Relaxed structures: K0.5Na0.5Nb0.75Sb0.25O3/CaSnO3 on BiAl0.25Sc0.75O3(001)

Each layer is strained to the substrate's lattice, and an alloy is one ordered cell. In a superlattice, the layers' middles were held while the interfaces relaxed.

Bulk K0.5Na0.5Nb0.75Sb0.25O3, strained in its (001) plane, started from a⁻a⁻c⁻ tilts (K0.5Na0.5Nb0.75Sb0.25O3), relaxed in r2SCAN:
{"group": "P-1", "cell": {"a": 5.61, "b": 5.61, "c": 7.917, "alpha": 90.0, "beta": 90.01, "gamma": 90.0}, "sites": [["K", "2i", 0.4999, 0, 0.7505], ["Na", "2i", 0, 0.5, 0.7507], ["Nb", "1a", 0, 0, 0], ["Nb", "1b", 0, 0, 0.5], ["Nb", "1e", 0.5, 0.5, 0], ["O", "2i", 0.0003, 0.9999, 0.75], ["O", "2i", 0.2474, 0.7469, 0.4998], ["O", "2i", 0.2474, 0.2527, 0.0001], ["O", "2i", 0.2478, 0.2526, 0.4999], ["O", "2i", 0.2482, 0.7481, 0.0002], ["O", "2i", 0.4997, 0.5, 0.7498], ["Sb", "1h", 0.5, 0.5, 0.5]]}

A superlattice of the two layers (11 Ca, 7 K, 6 Na, 10 Nb, 72 O, 3 Sb and 11 Sn atoms), relaxed in r2SCAN:
120
Lattice="5.61 0 0 0 5.61 0 0.0029 -0.0001 47.4138" pbc="T T T"
Sn 5.592 5.609 0.004
O 3.955 1.27 0.353
O 4.344 4.025 0.376
Ca 5.537 2.584 1.906
Ca 2.832 5.362 1.947
O 0.515 0.23 1.978
O 2.304 2.924 1.955
O 3.905 1.123 3.524
O 4.481 3.937 3.498
Sn 5.59 0.013 3.944
Sn 2.807 2.805 3.949
O 1.681 4.486 4.323
O 1.119 1.677 4.373
Ca 2.732 0.27 5.905
O 3.383 2.599 5.914
Ca 0.063 3.076 5.918
O 5.03 5.395 5.912
O 1.122 1.674 7.462
O 1.683 4.479 7.462
Sn 0 0 7.885
Sn 2.805 2.805 7.885
O 3.927 1.131 8.308
O 4.488 3.936 8.308
O 0.576 0.21 9.856
Ca 5.547 2.534 9.856
O 2.229 3.015 9.856
Ca 2.868 5.339 9.856
O 3.927 1.131 11.404
O 4.488 3.936 11.404
Sn 5.61 0 11.827
Sn 2.805 2.805 11.827
O 1.122 1.674 12.25
O 1.683 4.479 12.25
Ca 2.742 0.271 13.798
O 3.381 2.595 13.798
Ca 0.063 3.076 13.798
O 5.034 5.4 13.798
O 1.124 1.666 15.32
O 1.678 4.478 15.348
Sn 5.603 0.008 15.766
Sn 2.801 2.8 15.763
O 3.914 1.122 16.186
O 4.481 3.94 16.211
O 0.555 0.225 17.731
O 2.229 2.988 17.718
Ca 2.849 5.332 17.739
Ca 5.531 2.569 17.795
O 3.929 1.166 19.299
O 4.399 3.975 19.373
Sn 5.598 0.008 19.694
Sn 2.742 2.778 19.7
O 1.533 4.368 20.021
O 1.029 1.715 20.09
K 2.777 0.135 21.69
Ca 0.044 3.088 21.676
O 3.21 2.805 21.757
O 5.34 5.456 21.775
O 1.249 1.548 23.469
O 1.503 4.26 23.521
Nb 5.594 0.148 23.676
Nb 2.866 2.932 23.678
O 4.092 1.272 23.818
O 4.383 4.029 23.88
O 0.135 0.001 25.648
K 2.801 0.01 25.69
O 2.612 2.789 25.661
Na 0.062 2.932 25.737
O 4.213 4.198 27.548
Nb 0.007 0.016 27.629
O 4.221 1.426 27.564
Sb 2.798 2.811 27.625
O 1.388 1.414 27.71
O 1.373 4.186 27.696
K 2.808 0 29.612
O 2.873 2.808 29.598
Na 5.594 2.826 29.625
O 5.564 5.604 29.601
Nb 5.611 0 31.579
O 1.393 1.414 31.572
O 4.222 1.417 31.59
Nb 2.806 2.805 31.579
O 1.39 4.193 31.568
O 4.219 4.196 31.587
K 2.807 0 33.555
Na 0.004 2.805 33.554
O 2.79 2.807 33.56
O 0.012 5.607 33.559
Nb 5.612 0 35.538
O 1.392 1.417 35.546
O 4.224 1.419 35.526
Sb 2.807 2.805 35.538
O 1.39 4.191 35.55
O 4.222 4.193 35.53
K 2.806 0 37.521
O 5.601 0.003 37.517
O 2.823 2.803 37.516
Na 5.609 2.805 37.522
O 1.352 1.478 39.447
O 4.204 1.437 39.532
Nb 2.794 2.707 39.497
O 4.229 4.213 39.541
O 1.423 4.255 39.467
Nb 0.007 5.509 39.508
O 0.087 0.06 41.476
Na 0.02 2.674 41.467
O 2.686 2.795 41.477
K 2.811 5.586 41.473
O 4.263 4.165 43.314
O 4.221 1.408 43.367
Sb 2.826 2.807 43.445
O 1.435 4.216 43.534
Nb 0.003 5.601 43.471
O 1.385 1.453 43.574
Na 5.584 2.827 45.273
K 2.809 0.05 45.39
O 3.072 2.834 45.434
O 5.447 5.544 45.4
O 1.144 1.726 47.172
O 1.66 4.44 47.314
Nb 2.716 2.812 47.383
